Relaxed structures: Fm-3m RbF(100) on Pca21 CoAsS(010)

2 cells of RbF(100) on 1 of CoAsS(010), with [010] along [001]; the film is strained by −0.8% and −0.9% in the plane and +0.6% along its normal. The learned potential PET-MAD placed the film on the substrate, for up to three pairs of terminations. DFT then relaxed up to 6 Å on each side of the interface, with the rest of the substrate held and the rest of the film rigid, and the same atoms of each slab alone.

The interface (16 As, 16 Co, 14 F, 14 Rb and 16 S atoms), relaxed in r2SCAN+rVV10:
76
Lattice="5.5386 0 0 0 5.544 0 0 0 56" pbc="T T F"
S 0.743 3.475 7.54
S 3.513 4.838 7.539
Co 2.736 2.874 8.218
Co 5.507 5.437 8.218
As 2.103 0.671 8.728
As 4.87 2.096 8.728
As 2.1 3.445 10.29
As 4.869 4.868 10.291
Co 2.765 0.044 10.99
Co 5.533 2.726 10.99
S 0.677 0.662 11.581
S 3.446 2.109 11.582
S 0.666 3.426 13.032
S 3.435 4.89 13.032
Co 2.772 2.801 13.643
Co 0.003 5.515 13.643
As 2.119 0.664 14.361
As 4.888 2.108 14.361
As 2.119 3.436 15.806
As 4.888 4.88 15.806
Co 2.772 0.029 16.524
Co 0.003 2.743 16.524
S 0.666 0.654 17.135
S 3.435 2.118 17.135
S 0.666 3.426 18.582
S 3.435 4.89 18.582
Co 2.772 2.801 19.193
Co 0.003 5.515 19.193
As 2.119 0.664 19.911
As 4.888 2.108 19.911
As 2.119 3.436 21.356
As 4.888 4.88 21.356
Co 2.772 0.029 22.074
Co 0.003 2.743 22.074
S 0.666 0.654 22.685
S 3.435 2.118 22.685
S 0.674 3.429 24.138
S 3.443 4.886 24.138
Co 2.775 2.811 24.757
Co 0.005 5.504 24.757
As 2.11 0.667 25.443
As 4.88 2.104 25.443
As 2.149 3.436 26.987
As 4.918 4.879 26.987
Co 2.779 0.088 27.518
Co 0.01 2.683 27.518
S 0.794 0.701 28.191
S 3.563 2.07 28.19
F 0.494 2.773 31.534
Rb 3.262 2.756 31.544
Rb 0.492 5.537 31.544
F 3.263 5.52 31.534
Rb 0.511 2.758 34.327
F 3.282 2.752 34.337
F 0.512 5.53 34.336
Rb 3.28 5.525 34.328
F 0.52 2.754 37.135
Rb 3.289 2.754 37.135
Rb 0.52 5.526 37.135
F 3.289 5.526 37.135
Rb 0.52 2.754 39.946
F 3.289 2.754 39.946
F 0.52 5.526 39.946
Rb 3.289 5.526 39.946
F 0.52 2.754 42.757
Rb 3.289 2.754 42.757
Rb 0.52 5.526 42.757
F 3.289 5.526 42.757
Rb 0.528 2.761 45.563
F 3.291 2.759 45.596
F 0.522 5.531 45.596
Rb 3.297 5.533 45.563
F 0.517 2.753 48.327
F 3.287 5.525 48.327
Rb 3.288 2.754 48.384
Rb 0.518 5.526 48.384

The strained slab of Fm-3m RbF(100) alone (14 F and 14 Rb atoms), relaxed in r2SCAN+rVV10:
28
Lattice="5.5386 0 0 0 5.544 0 0 0 30.24" pbc="T T F"
F 0.538 2.751 6.738
Rb 3.308 2.751 6.681
Rb 0.539 5.523 6.681
F 3.307 5.523 6.738
Rb 0.54 2.751 9.506
F 3.307 2.751 9.476
F 0.538 5.523 9.476
Rb 3.309 5.523 9.506
F 0.541 2.75 12.31
Rb 3.31 2.75 12.31
Rb 0.541 5.522 12.31
F 3.31 5.522 12.31
Rb 0.541 2.75 15.121
F 3.31 2.75 15.121
F 0.541 5.522 15.121
Rb 3.31 5.522 15.121
F 0.541 2.75 17.932
Rb 3.31 2.75 17.932
Rb 0.541 5.522 17.932
F 3.31 5.522 17.932
Rb 0.548 2.758 20.738
Rb 3.318 5.53 20.738
F 3.312 2.756 20.77
F 0.542 5.528 20.77
F 0.538 2.75 23.502
F 3.307 5.522 23.502
Rb 3.308 2.751 23.559
Rb 0.539 5.523 23.559
